Relaxed structures from a DFT study of Cl at the Σ13 (320)[001] symmetric tilt grain boundary in fcc Cu

They can include metastable forms and reference structures, such as a clean host or a free molecule. Learned potentials proposed many of the starting structures, and made any amorphous part.

A bicrystal and its third vector (ClCu149), relaxed in r2SCAN:
150
Lattice="5.3635 6.4461 0.0038 -5.3635 6.4461 0.0038 0 0.0151 25.4761" pbc="T T T"
Cu -1.786 4.922 1.133
Cu 1.787 4.922 1.137
Cu 0 11.371 1.13
Cu 0 1.005 1.271
Cu -1.788 7.447 1.282
Cu 1.788 7.448 1.278
Cu 0 3.424 1.75
Cu -1.788 9.871 1.754
Cu 1.788 9.871 1.751
Cu -3.576 5.946 2.455
Cu 0 5.947 2.459
Cu 3.576 5.946 2.459
Cu -3.575 8.442 2.737
Cu 0 8.439 2.733
Cu 3.575 8.442 2.733
Cu -1.787 4.418 3.446
Cu 0 10.864 3.439
Cu 1.787 4.418 3.45
Cu 0 0.503 3.825
Cu -1.788 6.946 3.84
Cu 1.788 6.946 3.836
Cu 0 2.95 4.307
Cu -1.788 9.395 4.311
Cu 1.788 9.395 4.307
Cu -3.572 5.431 4.892
Cu 0 5.43 4.901
Cu 3.572 5.431 4.896
Cu -3.577 7.927 5.293
Cu 0 7.923 5.291
Cu 3.577 7.927 5.289
Cu -1.786 3.938 5.88
Cu 1.786 3.938 5.884
Cu 0 10.387 5.856
Cu -1.785 6.424 6.341
Cu 1.785 6.424 6.341
Cu 0 12.868 6.327
Cu 0 2.465 6.802
Cu -1.787 8.912 6.796
Cu 1.787 8.912 6.792
Cu -3.577 4.925 7.372
Cu 0 4.924 7.394
Cu 3.578 4.925 7.376
Cu -3.586 7.413 7.769
Cu 0 7.421 7.793
Cu 3.586 7.413 7.766
Cu 0 9.893 8.335
Cu -1.784 3.45 8.372
Cu 1.784 3.45 8.376
Cu -1.789 5.91 8.844
Cu 1.789 5.91 8.848
Cu 0 12.36 8.832
Cu 0 1.977 9.241
Cu -1.805 8.416 9.216
Cu 1.805 8.416 9.212
Cu -3.562 4.44 9.872
Cu 3.562 4.44 9.876
Cu 0 4.391 9.963
Cu 0 6.851 10.227
Cu 3.563 6.936 10.248
Cu -3.563 6.936 10.252
Cu -1.81 2.998 10.919
Cu 1.81 2.998 10.923
Cu -1.794 5.412 11.434
Cu 1.794 5.412 11.438
Cu 0 12.024 11.369
Cu 0 1.555 11.595
Cu -1.76 7.92 11.566
Cu 1.76 7.92 11.562
Cl 0 9.739 11.78
Cu 0 3.9 12.728
Cu 0 6.549 12.741
Cu 3.56 6.615 12.748
Cu -3.559 6.616 12.751
Cu -2.023 10.409 12.93
Cu 2.023 10.409 12.926
Cu 0 1.493 13.883
Cu -1.805 7.964 13.899
Cu 1.805 7.963 13.895
Cu -1.75 5.453 14.072
Cu 1.75 5.453 14.076
Cu 0 11.909 14.087
Cu -1.745 3.002 14.585
Cu 1.746 3.002 14.589
Cu 0 9.448 14.674
Cu -3.576 6.93 15.241
Cu 0 6.945 15.222
Cu 3.576 6.93 15.237
Cu -3.558 4.454 15.537
Cu 3.559 4.454 15.541
Cu 0 4.461 15.567
Cu 0 2.01 16.228
Cu -1.797 8.463 16.236
Cu 1.797 8.463 16.232
Cu -1.783 5.947 16.633
Cu 1.783 5.947 16.637
Cu 0 12.376 16.635
Cu -1.783 3.488 17.117
Cu 1.784 3.488 17.121
Cu 0 9.935 17.131
Cu -3.578 7.448 17.693
Cu 3.579 7.448 17.689
Cu 0 7.456 17.691
Cu -3.57 4.959 18.089
Cu 0 4.964 18.097
Cu 3.57 4.959 18.093
Cu 0 2.498 18.671
Cu -1.791 8.943 18.677
Cu 1.791 8.943 18.673
Cu 0 0.012 19.134
Cu -1.788 6.461 19.137
Cu 1.788 6.461 19.137
Cu -1.786 3.971 19.597
Cu 1.786 3.971 19.601
Cu 0 10.416 19.599
Cu -3.576 7.959 20.184
Cu 0 7.959 20.185
Cu 3.576 7.959 20.18
Cu -3.576 5.465 20.569
Cu 0 5.469 20.574
Cu 3.576 5.465 20.573
Cu 0 2.983 21.164
Cu -1.789 9.428 21.168
Cu 1.789 9.428 21.165
Cu 0 0.533 21.635
Cu -1.789 6.979 21.644
Cu 1.789 6.979 21.641
Cu -1.787 4.451 22.023
Cu 1.788 4.451 22.027
Cu 0 10.898 22.024
Cu -3.575 8.471 22.741
Cu 0 8.473 22.739
Cu 3.576 8.471 22.737
Cu -3.575 5.977 23.011
Cu 0 5.98 23.013
Cu 3.575 5.977 23.015
Cu 0 3.455 23.719
Cu -1.788 9.901 23.724
Cu 1.788 9.901 23.72
Cu 0 1.033 24.192
Cu -1.787 7.48 24.2
Cu 1.788 7.48 24.196
Cu -1.788 4.953 24.336
Cu 1.788 4.953 24.34
Cu 0 11.4 24.336
Cu -1.79 2.516 25.469
Cu 1.79 2.516 25.473
Cu -3.575 6.287 25.471
Cu 0 6.287 25.473
Cu 3.575 6.287 25.474
Cu 0 8.961 25.475
